Relaxed point defects in NbO2 (I41/a)

Each is one defect in a periodic cell, named by the atoms that it adds and removes. Nearby atoms may have rearranged, and its site needn't be the most stable one. Unless it was free, the lattice is the bulk crystal's, which may come from another functional.

One interstitial Br atom (BrNb32O64, net moment 1 μB), relaxed in r2SCAN with the lattice free:
97
Lattice="6.9028 -6.8645 3.0016 6.89 6.8522 3.0035 6.856 20.5707 15.0647" pbc="T T T"
Nb 5.039 5.147 2.781
O 6.721 -5.108 2.943
Nb 5.033 -1.758 3.024
O 3.633 1.55 3.075
O 6.695 1.639 3.094
O 3.079 5.098 3.205
Nb 8.561 4.969 4.317
Nb 5.14 1.851 4.381
O 8.766 -3.638 4.48
Nb 9.038 -1.611 4.471
O 8.719 0.283 4.5
O 8.535 3.068 4.528
O 5.116 3.726 4.479
O 5.07 6.614 4.464
O 8.582 7.011 4.555
O 7.037 5.158 5.725
O 10.097 5.065 5.788
Nb 8.454 8.567 5.845
O 6.493 1.506 6.018
O 10.528 1.884 5.978
O 6.519 8.593 5.992
Nb 8.457 1.7 6.146
Nb 5.086 5.179 6.165
Nb 12.064 1.646 7.349
O 5.303 10.687 7.326
O 8.281 3.264 7.402
O 12.247 3.797 7.39
O 8.81 0.255 7.482
Nb 7.837 5.283 7.474
O 12.176 6.451 7.491
O 8.386 7.1 7.462
O 8.573 9.883 7.505
Nb 5.111 8.706 7.671
Nb 8.458 11.869 7.714
Br 10.032 4.843 8.796
O 14.383 5.045 8.811
O 10.6 8.521 8.907
O 10.632 1.868 8.968
O 6.635 8.549 8.984
O 9.956 11.885 9.029
Nb 5.234 12.009 9.018
Nb 12.555 5.425 9.192
Nb 8.695 8.556 9.172
O 7.162 11.309 9.31
O 11.464 6.614 10.414
O 8.554 6.972 10.398
O 11.929 10.409 10.41
O 11.865 13.633 10.421
Nb 8.518 12.164 10.465
O 8.534 14.079 10.492
O 8.728 9.959 10.62
Nb 11.956 8.491 10.733
O 13.583 6.046 10.786
Nb 15.584 8.619 11.824
Nb 11.939 12.021 11.803
O 10.428 15.559 11.944
O 9.936 11.999 11.991
O 6.49 15.41 12.031
O 13.523 8.564 12.051
O 10.106 18.754 12.075
O 10.463 8.5 12.165
O 13.896 11.986 12.233
Nb 8.425 15.47 12.202
Nb 11.973 15.327 13.343
Nb 12.015 8.739 13.408
Nb 8.535 18.967 13.408
O 15.332 9.945 13.526
O 11.949 10.628 13.534
O 11.918 13.426 13.518
O 8.587 13.905 13.49
O 12.076 20.315 13.511
O 11.929 17.369 13.615
O 8.529 16.953 13.667
Nb 15.358 11.859 13.836
Nb 11.96 18.862 14.837
Nb 15.333 15.289 14.875
O 13.406 15.428 15.015
O 10.024 18.918 15.034
O 14.008 18.9 15.034
O 10.644 22.192 15.043
O 13.851 12.011 15.147
O 10.609 15.47 15.079
Nb 11.855 12.008 15.237
O 15.46 16.73 16.517
O 12.123 17.54 16.51
Nb 15.302 18.624 16.478
O 11.951 24.111 16.503
O 15.451 14.018 16.622
O 12.104 20.196 16.568
Nb 12.028 15.524 16.706
Nb 12.025 22.178 16.745
O 16.819 18.849 17.782
Nb 15.581 22.225 17.867
O 14.225 18.837 18.007
O 13.949 25.717 17.98
Nb 15.604 15.37 18.242
O 18.862 20.457 19.514
